Relaxed point defects in Ti4GeSi3 (P21/m)

Each is one defect in a periodic cell, named by the atoms that it adds and removes. Nearby atoms may have rearranged, and its site needn't be the most stable one. Unless it was free, the lattice is the bulk crystal's, which may come from another functional.

Zr in place of one Ti atom (Ge12Si36Ti47Zr), relaxed in r2SCAN:
96
Lattice="10.0357 0 -0.004 0 10.948 0 10.0258 21.896 13.1292" pbc="T T T"
Si 3.223 0.914 0.294
Si 8.239 0.913 0.296
Si 3.226 4.563 0.295
Si 8.239 4.565 0.295
Si 3.226 8.212 0.295
Si 8.239 8.21 0.294
Ti 5.648 4.565 1.103
Ti 10.664 4.561 1.102
Ti 5.648 8.21 1.103
Ti 10.664 8.215 1.103
Ti 5.646 11.862 1.105
Ti 10.665 11.862 1.105
Ti 3.182 6.388 2.102
Ti 8.198 6.388 2.098
Ti 3.183 10.036 2.1
Ti 8.2 10.036 2.099
Ti 3.183 13.687 2.1
Ti 8.2 13.687 2.099
Ge 5.79 6.388 2.968
Ge 10.799 6.388 2.958
Ge 5.79 10.035 2.966
Ge 10.805 10.035 2.97
Ge 5.79 13.689 2.966
Ge 10.805 13.689 2.97
Si 4.252 8.209 3.579
Si 9.266 8.21 3.583
Si 4.251 11.862 3.583
Si 9.263 11.862 3.586
Si 4.252 15.514 3.579
Si 9.266 15.514 3.583
Ti 6.884 8.209 4.478
Ti 11.908 8.193 4.461
Ti 6.873 11.862 4.475
Ti 11.905 11.862 4.466
Ti 6.884 15.515 4.478
Ti 11.908 15.53 4.461
Ti 4.379 10.026 5.405
Ti 9.382 10.029 5.41
Ti 4.379 13.698 5.405
Ti 9.382 13.695 5.41
Ti 4.374 17.336 5.413
Ti 9.389 17.336 5.418
Si 11.849 13.72 6.236
Si 11.849 20.952 6.236
Si 6.788 13.699 6.28
Si 6.804 17.336 6.284
Si 11.818 17.336 6.282
Si 6.789 20.973 6.28
Si 8.188 11.862 6.819
Si 13.298 11.862 6.814
Si 8.254 15.511 6.846
Si 13.281 15.522 6.837
Si 13.281 19.149 6.837
Si 8.254 19.16 6.845
Ti 10.687 15.504 7.71
Ti 15.701 15.517 7.71
Ti 10.687 19.169 7.71
Ti 15.701 19.155 7.71
Zr 10.67 22.81 7.707
Ti 15.695 22.81 7.704
Ti 8.166 17.335 8.646
Ti 13.186 17.336 8.647
Ti 13.187 20.978 8.636
Ti 13.188 24.642 8.636
Ti 8.158 20.984 8.654
Ti 8.158 24.636 8.654
Si 10.801 17.336 9.54
Si 15.821 17.336 9.544
Si 15.815 20.987 9.54
Si 15.816 24.633 9.54
Si 10.807 20.951 9.6
Si 10.808 24.669 9.6
Ge 9.252 19.152 10.165
Ge 14.277 19.16 10.157
Ge 9.246 22.81 10.191
Ge 14.27 22.81 10.15
Ge 9.252 26.467 10.165
Ge 14.277 26.459 10.157
Ti 11.87 19.141 11.045
Ti 16.88 19.162 11.032
Ti 11.864 22.81 11.043
Ti 16.873 22.81 11.036
Ti 11.87 26.479 11.045
Ti 16.88 26.458 11.032
Ti 9.397 20.977 12.04
Ti 14.416 20.985 12.023
Ti 9.397 24.641 12.04
Ti 14.416 24.634 12.024
Ti 9.402 28.283 12.033
Ti 14.417 28.284 12.026
Si 11.825 24.637 12.843
Si 16.84 24.635 12.84
Si 16.841 28.284 12.836
Si 11.825 31.931 12.843
Si 16.839 31.932 12.84
Si 11.824 28.284 12.853

Zr in place of one Ge atom (Ge11Si36Ti48Zr), relaxed in r2SCAN:
96
Lattice="10.0357 0 -0.004 0 10.948 0 10.0258 21.896 13.1292" pbc="T T T"
Si 3.224 0.914 0.241
Si 8.237 0.914 0.284
Si 3.241 4.569 0.314
Si 8.252 4.563 0.291
Si 3.241 8.206 0.314
Si 8.252 8.212 0.291
Ti 5.661 4.559 1.11
Ti 10.663 4.585 1.126
Ti 5.661 8.217 1.11
Ti 10.663 8.19 1.126
Ti 5.647 11.862 1.101
Ti 10.665 11.862 1.125
Ti 3.188 6.388 2.116
Ti 8.206 6.388 2.1
Ti 8.212 10.043 2.095
Ti 3.193 10.057 2.098
Ti 3.193 13.666 2.098
Ti 8.212 13.68 2.095
Ge 5.795 6.388 2.963
Ge 10.804 6.388 2.979
Ge 5.802 10.045 2.972
Ge 10.813 10.045 2.975
Ge 5.802 13.678 2.972
Ge 10.813 13.679 2.975
Si 4.259 8.23 3.575
Si 9.267 8.22 3.586
Si 4.256 11.862 3.592
Si 9.273 11.862 3.599
Si 4.259 15.493 3.575
Si 9.267 15.504 3.586
Ti 6.888 8.213 4.478
Ti 11.9 8.216 4.45
Ti 6.89 11.862 4.493
Ti 11.921 11.862 4.498
Ti 6.888 15.511 4.478
Ti 11.9 15.508 4.45
Ti 9.402 10.038 5.426
Ti 4.375 10.064 5.422
Ti 4.375 13.659 5.422
Ti 9.402 13.686 5.426
Ti 4.396 17.336 5.36
Ti 9.375 17.336 5.398
Si 11.793 17.336 6.244
Si 6.808 13.694 6.29
Si 11.846 13.686 6.277
Si 6.808 17.336 6.275
Si 6.808 20.978 6.29
Si 11.846 20.986 6.278
Si 13.288 15.572 6.731
Si 13.288 19.1 6.731
Si 8.263 15.513 6.84
Si 8.263 19.159 6.841
Si 8.269 11.862 6.865
Si 13.3 11.862 7.015
Ti 10.702 15.508 7.704
Ti 15.701 15.533 7.704
Ti 15.701 19.139 7.704
Ti 10.702 19.164 7.704
Ti 10.716 22.81 7.745
Ti 15.732 22.81 7.726
Ti 8.189 17.336 8.639
Ti 13.206 17.336 8.603
Ti 13.199 20.676 8.554
Ti 13.199 24.944 8.554
Ti 8.149 20.963 8.654
Ti 8.149 24.656 8.654
Si 10.827 17.336 9.539
Si 15.859 17.336 9.543
Si 10.828 20.992 9.563
Si 15.751 21.007 9.572
Si 10.828 24.627 9.563
Si 15.751 24.613 9.572
Zr 13.789 22.809 9.88
Ge 9.279 19.157 10.15
Ge 9.191 22.81 10.138
Ge 9.279 26.462 10.15
Ge 14.318 19.1 10.185
Ge 14.318 26.519 10.185
Ti 11.887 19.156 11.047
Ti 16.901 19.161 11.026
Ti 16.82 22.81 11.022
Ti 11.887 26.463 11.047
Ti 16.901 26.459 11.026
Ti 11.589 22.81 11.27
Ti 9.408 20.983 12.019
Ti 14.423 20.958 12.009
Ti 9.408 24.637 12.02
Ti 14.423 24.661 12.009
Ti 9.421 28.284 12.029
Ti 14.44 28.283 12.054
Si 16.844 24.636 12.831
Si 16.857 28.284 12.836
Si 16.844 31.932 12.831
Si 11.818 24.679 12.911
Si 11.84 28.284 12.855
Si 11.818 31.888 12.911

Zr in place of one Si atom (Ge12Si35Ti48Zr, net moment 1.3 μB), relaxed in r2SCAN:
96
Lattice="10.0357 0 -0.004 0 10.948 0 10.0258 21.896 13.1292" pbc="T T T"
Si 3.238 4.628 0.171
Si 3.238 8.144 0.171
Si 8.263 0.912 0.304
Si 8.253 4.565 0.284
Si 8.253 8.208 0.284
Si 3.263 0.912 0.47
Ti 5.648 4.582 1.099
Ti 10.685 4.56 1.092
Ti 5.648 8.191 1.099
Ti 10.685 8.213 1.092
Ti 5.696 11.86 1.115
Ti 10.695 11.86 1.132
Ti 3.187 9.725 1.98
Ti 3.187 13.996 1.98
Ti 3.202 6.386 2.056
Ti 8.217 6.386 2.089
Ti 8.183 10.012 2.1
Ti 8.183 13.708 2.1
Ge 5.816 6.386 2.974
Ge 10.829 6.386 2.965
Ge 5.733 10.049 3.003
Ge 10.829 10.041 2.984
Ge 5.733 13.671 3.003
Ge 10.829 13.68 2.984
Zr 3.745 11.86 3.404
Si 4.283 8.165 3.611
Si 9.28 8.206 3.574
Si 9.194 11.86 3.561
Si 9.28 15.515 3.574
Si 4.283 15.556 3.611
Ti 6.895 8.207 4.48
Ti 11.92 8.209 4.493
Ti 6.84 11.86 4.479
Ti 6.895 15.513 4.48
Ti 11.92 15.512 4.493
Ti 11.542 11.86 4.738
Ti 9.382 10.026 5.413
Ti 9.382 13.695 5.413
Ti 4.386 17.334 5.445
Ti 9.4 17.334 5.419
Ti 4.388 9.952 5.462
Ti 4.388 13.768 5.462
Si 6.81 13.687 6.286
Si 6.811 17.334 6.288
Si 11.82 17.334 6.294
Si 6.81 20.982 6.286
Si 11.807 13.739 6.358
Si 11.807 20.929 6.358
Si 8.25 11.86 6.838
Si 13.269 11.86 6.773
Si 8.257 15.514 6.847
Si 8.257 19.154 6.847
Si 13.271 15.531 6.877
Si 13.271 19.138 6.877
Ti 10.671 15.537 7.733
Ti 15.706 15.507 7.706
Ti 10.671 19.131 7.733
Ti 15.706 19.162 7.706
Ti 10.679 22.808 7.73
Ti 15.695 22.808 7.698
Ti 8.178 20.989 8.643
Ti 13.196 21.005 8.639
Ti 8.178 24.627 8.643
Ti 13.196 24.611 8.639
Ti 8.17 17.334 8.653
Ti 13.182 17.334 8.671
Si 15.82 17.334 9.53
Si 10.807 20.989 9.539
Si 15.833 20.993 9.536
Si 10.807 24.628 9.539
Si 15.833 24.624 9.536
Si 10.793 17.334 9.553
Ge 14.289 19.181 10.138
Ge 14.289 26.436 10.138
Ge 9.259 19.168 10.157
Ge 9.27 22.808 10.167
Ge 14.286 22.808 10.156
Ge 9.259 26.449 10.157
Ti 11.866 19.165 10.996
Ti 16.887 19.16 11.022
Ti 11.882 22.808 11.035
Ti 16.894 22.808 11.037
Ti 11.866 26.452 10.996
Ti 16.887 26.457 11.022
Ti 9.417 20.984 12.029
Ti 14.423 21.009 12.022
Ti 9.417 24.633 12.029
Ti 14.423 24.608 12.022
Ti 9.381 28.282 12
Ti 14.445 28.282 11.951
Si 11.855 24.628 12.827
Si 16.852 24.64 12.837
Si 11.792 28.282 12.788
Si 16.849 28.282 12.823
Si 11.855 31.937 12.827
Si 16.852 31.925 12.837
